Relaxed structures from a DFT study of interstitial Cl in amorphous In-Zn oxide (In:Zn = 1:5)

They can include metastable forms and reference structures, such as a clean host or a free molecule. Learned potentials proposed many of the starting structures, and made any amorphous part.

A periodic cell (ClIn12O78Zn60, charge -1), relaxed in r2SCAN:
151
Lattice="12.2209 0 0 0 12.2209 0 0 0 12.2209" pbc="T T T"
Zn 7.568 1.029 0.042
O 5.272 6.783 0.112
O 0.176 10.095 0.301
In 4.934 11.682 0.303
O 12.203 5.625 0.549
Zn 10.243 6.011 0.463
Zn 3.339 6.213 0.462
O 11.891 0.621 0.629
Zn 10.258 1.885 0.641
O 2.315 3.459 0.648
Zn 6.571 5.359 0.571
Zn 1.358 11.748 0.572
O 5.682 1.502 0.734
Zn 0.314 3.661 0.795
Zn 3.431 1.946 0.927
O 2.845 8.186 0.944
In 10.611 11.119 0.862
O 10.259 7.896 1.034
O 9.067 0.297 1.118
In 4.966 8.619 1.216
O 8.366 5.831 1.294
O 7.071 9.279 1.332
Zn 8.32 7.821 1.65
Zn 1.247 9.163 1.67
O 10.924 3.203 1.834
O 5.693 4.546 2.019
O 4.846 10.667 2.134
O 3.249 5.93 2.383
O 1.618 11.026 2.391
In 5.975 2.618 2.495
Zn 2.765 4.099 2.486
Zn 0.203 5.819 2.522
O 8.143 2.808 2.731
O 3.781 2.425 2.787
Zn 9.127 4.668 2.771
O 10.748 10.313 2.84
Zn 8.887 1.018 2.882
O 0.59 7.761 2.859
Zn 6.59 10.365 2.958
O 5.539 7.704 3.112
O 0.937 4.102 3.207
In 10.758 8.123 3.244
Zn 11.902 2.355 3.304
Zn 5.06 5.851 3.272
Zn 3.309 10.948 3.323
O 10.634 5.935 3.407
Zn 2.573 7.489 3.399
O 8.661 8.559 3.533
Zn 0.014 11.546 3.495
O 7.613 11.91 3.586
O 10.56 0.745 3.822
Zn 9.081 10.517 3.873
O 0.984 1.102 4.105
O 2.981 9.223 4.212
Zn 6.946 8.065 4.384
In 2.927 1.641 4.547
O 6.102 2.255 4.563
O 4.154 12.184 4.646
Zn 7.957 2.94 4.735
Zn 6.121 0.24 4.751
O 8.57 4.773 4.75
Zn 1.376 4.663 5.018
O 2.126 6.489 4.988
O 6.361 9.916 4.982
O 5.217 5.244 5.158
Zn 10.455 5.466 5.345
O 0.273 10.789 5.336
Zn 4.568 9.313 5.385
Cl 11.15 3.112 5.51
O 2.886 3.489 5.545
O 10.909 8.116 5.483
Zn 4.964 3.421 5.665
Zn 1.814 9.74 5.718
In 9.934 0.691 5.816
Zn 7.07 5.399 5.827
O 9.351 10.923 5.776
Zn 0.529 7.297 5.856
Zn 0.86 0.312 5.977
Zn 3.61 6.003 6.146
O 7.335 7.287 6.117
O 0.044 5.468 6.227
O 8.514 2.066 6.392
Zn 11.022 9.903 6.358
Zn 9.237 7.601 6.507
O 4.268 7.755 6.519
O 6.322 0.059 6.705
O 2.43 1.018 6.797
O 3.374 10.335 6.77
In 7.514 10.538 6.899
O 11.56 0.69 7.118
In 4.236 12.178 7.127
O 4.816 2.264 7.235
O 9.685 5.796 7.274
O 1.24 8.409 7.274
Zn 6.782 1.972 7.449
Zn 9.047 3.885 7.388
O 7.102 4.135 7.391
Zn 5.892 7.572 7.464
O 8.96 9.106 7.748
In 2.914 2.975 7.757
O 2.873 5.224 7.838
Zn 3.116 8.698 7.82
Zn 11.688 2.43 7.868
Zn 0.874 5.214 7.946
O 6.151 9.424 8.085
O 11.583 10.238 8.198
O 1.001 3.287 8.447
O 8.299 11.675 8.725
Zn 0.105 11.921 8.663
O 10.079 3.022 8.799
Zn 0.224 8.602 8.945
Zn 6.83 5.09 8.997
O 5.395 6.366 8.955
Zn 7.739 8.49 9.077
In 10.006 6.409 9.301
O 4.629 11.811 9.251
O 6.986 1.843 9.417
Zn 3.504 6.296 9.366
In 9.88 10.454 9.437
O 12.035 5.723 9.471
Zn 6.567 12.122 9.523
Zn 9.124 1.349 9.58
O 7.95 6.598 9.58
O 3.578 8.31 9.601
O 10.606 8.31 9.845
Zn 5.057 9.748 9.779
O 10.734 0.248 9.901
O 1.371 0.127 9.953
O 3.628 2.57 9.951
Zn 3.177 0.572 10.143
Zn 11.29 3.956 10.122
Zn 5.515 2.813 10.221
Zn 6.07 7.115 10.635
O 6.753 8.915 10.645
O 0.912 8.211 10.728
Zn 12.196 1.072 10.938
Zn 2.215 3.61 10.884
O 6.528 4.346 10.939
O 9.889 5.057 11.009
O 2.634 5.573 10.972
Zn 8.376 3.947 11.111
Zn 0.788 6.317 11.116
O 0.301 2.973 11.151
Zn 2.647 8.864 11.263
O 8.925 2.18 11.463
O 9.594 10.182 11.52
O 6.742 11.7 11.456
Zn 11.262 8.666 11.685
O 4.308 9.899 11.654
Zn 7.717 10.032 11.881
O 3.046 0.353 12.198

A periodic cell (ClIn12O78Zn60, charge -1), relaxed in HSE06:
151
Lattice="12.2209 0 0 0 12.2209 0 0 0 12.2209" pbc="T T T"
Zn 7.57 1.019 0.076
O 5.278 6.792 0.107
O 0.176 10.079 0.306
In 4.933 11.669 0.311
O 12.191 5.614 0.541
Zn 10.23 6.004 0.463
Zn 3.347 6.228 0.47
O 11.894 0.587 0.587
Zn 10.272 1.857 0.628
O 2.332 3.44 0.644
Zn 6.552 5.352 0.563
Zn 1.363 11.74 0.578
O 5.689 1.481 0.792
Zn 0.331 3.65 0.767
Zn 3.47 1.945 0.94
O 2.854 8.19 0.948
In 10.62 11.105 0.856
O 10.256 7.891 1.03
O 9.083 0.283 1.128
In 4.972 8.618 1.218
O 8.351 5.838 1.287
O 7.069 9.285 1.319
Zn 8.323 7.834 1.644
Zn 1.241 9.155 1.676
O 10.977 3.15 1.806
O 5.728 4.543 2.04
O 4.848 10.656 2.127
O 3.262 5.925 2.388
O 1.616 11.022 2.393
In 5.979 2.623 2.521
Zn 2.748 4.099 2.479
Zn 0.161 5.806 2.514
O 3.787 2.44 2.803
O 8.144 2.806 2.754
Zn 9.023 4.731 2.811
O 10.751 10.31 2.831
Zn 8.894 1.012 2.885
O 0.573 7.749 2.858
Zn 6.59 10.361 2.952
O 5.567 7.704 3.096
O 0.932 4.116 3.212
In 10.751 8.125 3.24
Zn 11.912 2.354 3.305
Zn 5.066 5.857 3.275
Zn 3.312 10.932 3.316
O 10.598 5.946 3.404
Zn 2.551 7.473 3.408
O 8.665 8.572 3.524
Zn 0.017 11.534 3.505
O 7.613 11.903 3.585
O 10.557 0.733 3.845
Zn 9.093 10.526 3.881
O 0.999 1.108 4.101
O 2.978 9.215 4.212
Zn 6.956 8.078 4.39
In 2.936 1.634 4.542
O 6.103 2.253 4.574
O 4.15 12.186 4.628
Zn 6.119 0.233 4.756
Zn 7.961 2.935 4.751
O 8.547 4.778 4.775
Zn 1.376 4.655 5.023
O 2.117 6.48 4.999
O 6.36 9.918 4.985
O 5.211 5.245 5.166
Zn 10.455 5.474 5.344
O 0.281 10.795 5.345
Zn 4.562 9.322 5.392
Cl 11.123 3.118 5.495
O 2.886 3.47 5.544
O 10.9 8.114 5.477
Zn 4.955 3.421 5.662
Zn 1.821 9.746 5.719
In 9.938 0.684 5.824
O 9.347 10.931 5.787
Zn 7.053 5.408 5.854
Zn 0.518 7.282 5.868
Zn 0.861 0.334 5.962
O 7.33 7.292 6.122
O 0.038 5.452 6.229
Zn 3.606 6.007 6.151
O 8.521 2.05 6.395
Zn 11.027 9.902 6.357
Zn 9.228 7.611 6.524
O 4.259 7.761 6.52
O 6.312 0.05 6.71
O 2.447 1.009 6.791
O 3.378 10.346 6.771
In 7.516 10.545 6.908
O 11.566 0.7 7.105
In 4.238 12.178 7.137
O 4.814 2.273 7.243
O 9.688 5.81 7.283
O 1.229 8.415 7.267
Zn 6.78 1.969 7.443
Zn 9.049 3.893 7.385
O 7.111 4.138 7.406
Zn 5.879 7.593 7.462
In 2.912 2.966 7.743
O 8.962 9.123 7.749
Zn 11.671 2.446 7.843
O 2.876 5.213 7.843
Zn 3.104 8.704 7.811
Zn 0.877 5.197 7.947
O 6.161 9.432 8.083
O 11.577 10.238 8.204
O 1.005 3.271 8.411
O 8.296 11.663 8.733
Zn 0.103 11.923 8.652
O 10.079 3.031 8.798
Zn 0.217 8.606 8.949
Zn 6.838 5.119 8.999
O 5.399 6.381 8.959
Zn 7.745 8.505 9.077
O 4.629 11.812 9.248
In 10.006 6.412 9.305
O 6.989 1.841 9.408
Zn 3.509 6.293 9.367
In 9.886 10.468 9.433
O 12.029 5.722 9.463
Zn 6.568 12.129 9.531
Zn 9.127 1.351 9.58
O 7.96 6.618 9.577
O 3.573 8.317 9.592
O 10.596 8.308 9.842
Zn 5.048 9.753 9.779
O 1.379 0.107 9.941
O 10.738 0.254 9.877
O 3.63 2.569 9.942
Zn 11.29 3.964 10.121
Zn 3.177 0.573 10.15
Zn 5.519 2.824 10.184
Zn 6.072 7.141 10.631
O 6.752 8.936 10.636
O 0.909 8.205 10.726
Zn 12.214 1.067 10.913
Zn 2.235 3.614 10.888
O 6.539 4.341 10.93
O 9.878 5.061 10.996
O 2.636 5.579 10.979
O 0.316 2.971 11.122
Zn 8.384 3.925 11.106
Zn 0.786 6.311 11.108
Zn 2.65 8.852 11.262
O 8.918 2.162 11.469
O 9.596 10.197 11.509
O 6.726 11.715 11.466
Zn 11.258 8.667 11.679
O 4.311 9.896 11.664
Zn 7.714 10.048 11.872
O 3.062 0.352 12.209

A periodic cell (In12O78Zn60), relaxed in r2SCAN:
150
Lattice="12.2209 0 0 0 12.2209 0 0 0 12.2209" pbc="T T T"
Zn 7.585 1.089 0.009
O 5.218 6.773 0.14
O 0.183 10.137 0.34
In 4.957 11.657 0.301
Zn 10.37 6.044 0.402
Zn 6.557 5.347 0.512
O 11.9 0.68 0.648
O 0.105 5.678 0.569
Zn 3.328 6.15 0.602
O 5.638 1.514 0.676
Zn 10.256 1.944 0.701
O 2.361 3.465 0.724
Zn 1.357 11.797 0.653
Zn 0.317 3.69 0.835
Zn 3.464 1.926 0.902
In 10.62 11.169 0.875
O 9.078 0.332 1.096
O 10.326 7.901 1.056
O 2.857 8.18 1.086
O 8.409 5.794 1.15
In 5.007 8.602 1.243
O 7.097 9.229 1.314
Zn 8.376 7.78 1.598
Zn 1.194 9.196 1.704
O 10.842 3.326 1.874
O 5.588 4.544 1.931
O 4.861 10.636 2.143
In 5.933 2.622 2.457
O 1.647 11.03 2.456
O 8.07 2.766 2.613
Zn 2.771 4.022 2.588
Zn 9.192 4.56 2.575
Zn 0.258 5.845 2.55
O 3.172 5.905 2.576
O 3.773 2.339 2.811
Zn 8.827 0.985 2.869
O 10.784 10.39 2.877
O 0.645 7.775 2.982
Zn 6.606 10.3 2.965
O 5.525 7.662 3.131
O 0.918 4.097 3.17
Zn 2.654 7.619 3.24
Zn 5.08 5.804 3.283
In 10.778 8.133 3.256
O 10.66 5.956 3.362
Zn 3.343 10.859 3.366
O 8.684 8.55 3.496
Zn 11.705 2.529 3.574
Zn 0.055 11.581 3.565
O 7.608 11.851 3.574
O 10.455 0.972 3.908
Zn 9.091 10.498 3.878
O 0.908 1.139 4.181
O 2.963 9.146 4.314
Zn 6.991 8.008 4.356
In 2.907 1.523 4.548
O 6.103 2.201 4.526
Zn 7.955 2.893 4.633
O 8.492 4.733 4.574
Zn 6.131 0.199 4.746
O 4.161 12.095 4.696
O 6.356 9.827 4.982
Zn 1.108 4.168 5.109
O 5.132 5.129 5.135
Zn 10.378 5.141 5.111
O 11.475 3.535 5.423
O 0.268 10.794 5.407
O 10.888 8.171 5.483
Zn 4.589 9.198 5.456
O 2.868 3.382 5.558
Zn 4.939 3.295 5.673
Zn 7.01 5.295 5.742
Zn 1.818 9.781 5.838
O 9.341 10.932 5.766
In 9.866 0.695 5.866
Zn 0.821 0.331 6.046
O 1.419 5.867 5.978
Zn 0.273 7.336 5.994
O 7.333 7.164 6.065
Zn 3.51 5.765 6.172
O 8.562 2.183 6.345
Zn 10.96 9.934 6.441
O 4.156 7.549 6.476
Zn 9.232 7.467 6.485
O 6.379 0.019 6.688
O 2.454 0.913 6.846
O 3.449 10.216 6.849
In 7.52 10.444 6.893
O 10.079 5.736 7.027
O 11.516 0.912 7.067
In 4.29 12.102 7.132
O 4.836 2.171 7.259
Zn 11.575 2.848 7.258
O 1.221 8.421 7.319
Zn 6.825 1.969 7.423
Zn 9.039 4.008 7.368
O 7.108 4.147 7.372
Zn 5.857 7.448 7.38
O 9.019 9.02 7.661
In 2.901 2.825 7.836
Zn 1.182 5.305 7.896
Zn 3.128 8.539 7.86
O 3.144 5.002 7.977
O 6.135 9.285 8.017
O 0.913 3.365 8.223
O 11.596 10.385 8.24
Zn 12.2 12.183 8.639
O 10.159 3.149 8.692
O 8.251 11.499 8.681
Zn 6.902 5.079 9.041
O 5.497 6.364 8.989
Zn 7.784 8.365 9.006
Zn 0.271 8.762 9.006
In 10.233 6.417 9.186
O 8.209 6.492 9.179
O 0.036 5.805 9.341
O 4.678 11.779 9.278
O 7.097 1.827 9.392
Zn 3.623 6.151 9.45
In 9.881 10.489 9.471
Zn 6.645 12.122 9.535
Zn 9.208 1.599 9.635
O 3.682 8.214 9.654
Zn 5.109 9.786 9.703
O 10.677 8.348 9.839
O 1.344 0.252 9.894
O 10.662 0.341 9.95
Zn 11.545 3.936 9.883
O 3.694 2.529 10.004
Zn 3.175 0.52 10.153
Zn 5.612 2.789 10.24
Zn 5.733 7.331 10.626
O 6.84 8.877 10.578
O 0.981 8.264 10.769
O 6.639 4.338 10.93
O 10.128 5.114 10.921
Zn 12.208 1.137 10.966
Zn 2.332 3.596 10.986
O 2.699 5.564 11.057
Zn 0.863 6.346 11.099
O 0.398 3.039 11.157
Zn 8.543 4.142 11.161
Zn 2.717 8.844 11.308
O 8.931 2.316 11.524
O 6.781 11.704 11.48
O 9.626 10.17 11.551
Zn 11.282 8.707 11.692
O 4.383 9.835 11.653
Zn 7.732 10.01 11.861
O 3.051 0.302 12.205
